Mn3Pt2 (P4/mmm)

Mn3Pt2 was derived from Mn3Ni2 (P4/mmm; itself a constructed crystal) by replacing Ni by Pt.

How was it computed?
Our DFT code relaxed the cell in PBEsol, with our DFT code's soft PAW datasets, plane waves to 420 eV, Gaussian smearing of 0.1 eV. A copy was also relaxed with the machine-learned potential PET-OMat-S and r2SCAN (our DFT code).

Computing times, on virtual CPUs of a shared AMD EPYC server
Method | k-points | One run
PBEsol (our DFT code) | 11×11×2 | 79 s on 1 CPU
OFR2 (VASP) | 11×11×2 | not given
r2SCAN (our DFT code) | 11×11×2 | 67 s on 1 CPU
PET-OMat-S | n/a | under 1 s on 1 CPU
PBEsol+DMFT (w2dynamics) | 12×12×2 | not given
One run is the wall time to compute the 10-atom cell from scratch, at fixed geometry with those k-points, plus any analysis of its bands, orbitals and charges, which differs between methods. DMFT's k-points and times are for primitive cells, which can have fewer atoms, and one run covers its bands and all the iterations of its loop.

The formation energy's elemental references include antiferromagnetic fcc Mn. The density of states is a broadened average over interpolated bands, and can be 20% or more from the value at the Fermi level itself. Bulk Mn3Pt2 was computed with parallel spins. At its relaxed geometry under PBEsol, the lower of two antiparallel starts ends about 100 meV per magnetic atom lower, so the moment, gap and stability given are not the ground state's.

Where are the atoms?
{"space_group": "P4/mmm (No. 123)", "abc_angstrom": [2.813, 2.813, 17.2], "angles": [90, 90, 90], "sites": [["Mn", "1a", 0, 0, 0], ["Mn", "1d", 0.5, 0.5, 0.5], ["Mn", "2g", 0, 0, 0.2088], ["Mn", "2g", 0, 0, 0.4161], ["Pt", "2h", 0.5, 0.5, 0.1039], ["Pt", "2h", 0.5, 0.5, 0.3144]]}

What is known of its stability?
At 0 K, PBEsol finds no imaginary vibration at the zone centre.

What does the calculation predict?
Property | Method and value
Formation energy (eV/atom) | PET-OMat-S gives −0.272
Spin moment per atom (μB) | r2SCAN gives 2.58
Volume per atom (Å³) | PET-OMat-S gives 14.59
Bulk modulus (GPa) | PET-OMat-S gives 152
Density of states at E_F (states/eV per atom) | r2SCAN gives 0.36

The hybrid HSE06 in our DFT code has no result, as its electronic state failed the program's own checks. Dynamical mean-field theory (PBEsol+DMFT in w2dynamics; U = 6 eV and J = 0.76 eV on Mn d) describes the paramagnet at 600 K. Such results depend on U and J. The paramagnet is a bad metal, in which d electrons of Mn scatter too strongly to form quasiparticles, so it has no mass enhancement. It has unscreened d moments of up to 3.9 μB.